Relaxed structures: Pnnm RuSb2(110) on P63/mmc MoTe2(0001)

2 cells of RuSb2(110) on 5 of MoTe2(0001), with [001] along [1-100]; the film is strained by −1.1% and −4.1% in the plane and +1.1% along its normal. The learned potential PET-MAD placed the film on the substrate, for up to three pairs of terminations. DFT then relaxed up to 6 Å on each side of the interface, with the rest of the substrate held and the rest of the film rigid, and the same atoms of each slab alone.

The interface (20 Mo, 20 Ru, 40 Sb and 40 Te atoms), relaxed in r2SCAN+rVV10:
120
Lattice="0 6.1415 0 -8.8645 -3.0708 0 0 0 64" pbc="T T F"
Te -7.097 -2.047 7.397
Te -5.324 1.024 7.397
Te -1.778 1.024 7.397
Te -3.551 4.094 7.397
Te -0.005 4.094 7.397
Mo -5.326 -1.023 9.187
Mo -7.099 2.048 9.187
Mo -3.553 2.048 9.187
Mo -0.007 2.048 9.187
Mo -1.78 5.119 9.187
Te -7.098 -2.047 10.981
Te -5.325 1.024 10.981
Te -1.779 1.024 10.981
Te -3.552 4.094 10.981
Te -0.006 4.094 10.981
Te -5.319 -1.024 14.459
Te -7.092 2.047 14.459
Te -3.546 2.047 14.459
Te 0 2.047 14.459
Te -1.773 5.118 14.459
Mo -7.092 -2.047 16.254
Mo -5.319 1.024 16.254
Mo -1.773 1.024 16.254
Mo -3.546 4.094 16.254
Mo 0 4.094 16.254
Te -5.319 -1.024 18.049
Te -7.092 2.047 18.049
Te -3.546 2.047 18.049
Te 0 2.047 18.049
Te -1.773 5.118 18.049
Te -7.092 -2.047 21.578
Te -5.319 1.024 21.578
Te -1.773 1.024 21.578
Te -3.546 4.094 21.578
Te 0 4.094 21.578
Mo -5.319 -1.024 23.374
Mo -7.092 2.047 23.374
Mo -3.546 2.047 23.374
Mo 0 2.047 23.374
Mo -1.773 5.118 23.374
Te -7.092 -2.047 25.169
Te -5.319 1.024 25.169
Te -1.773 1.024 25.169
Te -3.546 4.094 25.169
Te 0 4.094 25.169
Te -8.86 -1.017 28.607
Te -5.327 -1.017 28.627
Te -7.087 2.034 28.618
Te -3.545 2.055 28.637
Te -1.759 5.12 28.616
Mo -7.114 -2.065 30.403
Mo -8.854 1.02 30.418
Mo -5.325 1.028 30.433
Mo -1.747 1.021 30.405
Mo -3.538 4.126 30.413
Te -8.861 -1.024 32.215
Te -5.355 -1.043 32.185
Te -7.097 2.041 32.234
Te -3.514 2.069 32.173
Te -1.759 5.138 32.218
Sb -3.555 0.041 34.919
Sb -4.502 3.04 35.353
Sb -0.286 4.586 35.991
Sb -0.298 1.528 36.155
Ru -2.788 1.56 36.903
Ru -2.818 4.624 36.852
Ru -7.29 0.03 37.036
Ru -7.171 3.086 36.956
Sb -5.287 -1.463 37.783
Sb -5.284 1.512 37.804
Sb -2.218 0.002 38.955
Sb -2.244 3.098 38.986
Sb -8.237 3.082 39.339
Sb -8.296 0.019 39.372
Sb -5.192 -1.523 40.625
Sb -5.192 1.548 40.625
Ru -7.664 -1.519 41.437
Ru -3.231 0.016 41.436
Ru -7.664 1.552 41.437
Ru -3.231 3.087 41.436
Sb -1.272 1.56 42.248
Sb -1.272 4.631 42.248
Sb -7.114 0.004 43.518
Sb -7.114 3.075 43.518
Sb -4.293 0.032 43.857
Sb -4.293 3.103 43.857
Sb -1.274 1.548 45.126
Sb -1.274 4.619 45.126
Ru -8.177 0.016 45.937
Ru -3.746 1.552 45.939
Ru -8.177 3.087 45.937
Ru -3.746 4.623 45.939
Sb -6.218 -1.511 46.75
Sb -6.218 1.56 46.75
Sb -3.196 0.004 48.019
Sb -3.196 3.075 48.019
Sb -0.375 0.032 48.359
Sb -0.375 3.103 48.359
Sb -6.22 -1.523 49.628
Sb -6.22 1.548 49.628
Ru -8.692 -1.519 50.44
Ru -4.259 0.016 50.439
Ru -8.692 1.552 50.44
Ru -4.259 3.087 50.439
Sb -2.3 1.56 51.251
Sb -2.3 4.631 51.251
Sb -8.087 0.019 52.535
Sb -8.087 3.09 52.535
Sb -5.261 0.021 52.917
Sb -5.261 3.091 52.917
Sb -2.205 1.556 54.063
Sb -2.205 4.626 54.063
Ru -0.279 0.019 54.916
Ru -0.279 3.09 54.916
Ru -4.667 -1.516 55.002
Ru -4.667 1.555 55.002
Sb -7.173 -1.513 55.743
Sb -7.173 1.558 55.743
Sb -3.195 0.021 56.677
Sb -3.195 3.092 56.677

The strained slab of Pnnm RuSb2(110) alone (20 Ru and 40 Sb atoms), relaxed in r2SCAN+rVV10:
60
Lattice="0 6.1415 0 -8.8645 -3.0708 0 0 0 35.84" pbc="T T F"
Sb -2.663 0.013 6.946
Sb -4.32 3.058 7.504
Sb -0.322 1.518 8.307
Sb -0.328 4.625 8.336
Ru -2.824 1.554 9.122
Ru -2.826 4.604 9.117
Ru -7.318 0.002 9.25
Ru -7.225 3.085 9.22
Sb -5.301 -1.489 9.97
Sb -5.306 1.507 9.969
Sb -2.25 0.007 11.187
Sb -2.237 3.077 11.193
Sb -8.286 0.005 11.595
Sb -8.262 3.077 11.578
Sb -5.19 -1.532 12.841
Sb -5.19 1.539 12.841
Ru -7.662 -1.528 13.653
Ru -3.229 0.007 13.652
Ru -7.662 1.543 13.653
Ru -3.229 3.077 13.652
Sb -1.27 1.551 14.464
Sb -1.27 4.622 14.464
Sb -7.112 -0.005 15.734
Sb -7.112 3.066 15.734
Sb -4.292 0.022 16.073
Sb -4.292 3.093 16.073
Sb -1.272 1.538 17.342
Sb -1.272 4.609 17.342
Ru -8.175 0.007 18.153
Ru -3.744 1.543 18.154
Ru -8.175 3.077 18.153
Ru -3.744 4.613 18.154
Sb -6.217 -1.52 18.966
Sb -6.217 1.551 18.966
Sb -3.194 -0.005 20.235
Sb -3.194 3.066 20.235
Sb -0.373 0.022 20.575
Sb -0.373 3.093 20.575
Sb -6.219 -1.532 21.844
Sb -6.219 1.538 21.844
Ru -8.691 -1.528 22.656
Ru -4.257 0.007 22.655
Ru -8.691 1.543 22.656
Ru -4.257 3.078 22.655
Sb -2.299 1.551 23.467
Sb -2.299 4.622 23.467
Sb -8.086 0.01 24.75
Sb -8.086 3.08 24.75
Sb -5.26 0.011 25.133
Sb -5.26 3.082 25.133
Sb -2.204 1.546 26.279
Sb -2.204 4.617 26.279
Ru -0.277 0.009 27.132
Ru -0.277 3.08 27.132
Ru -4.666 -1.525 27.218
Ru -4.666 1.546 27.218
Sb -7.171 -1.522 27.959
Sb -7.171 1.548 27.959
Sb -3.193 0.012 28.893
Sb -3.193 3.082 28.893
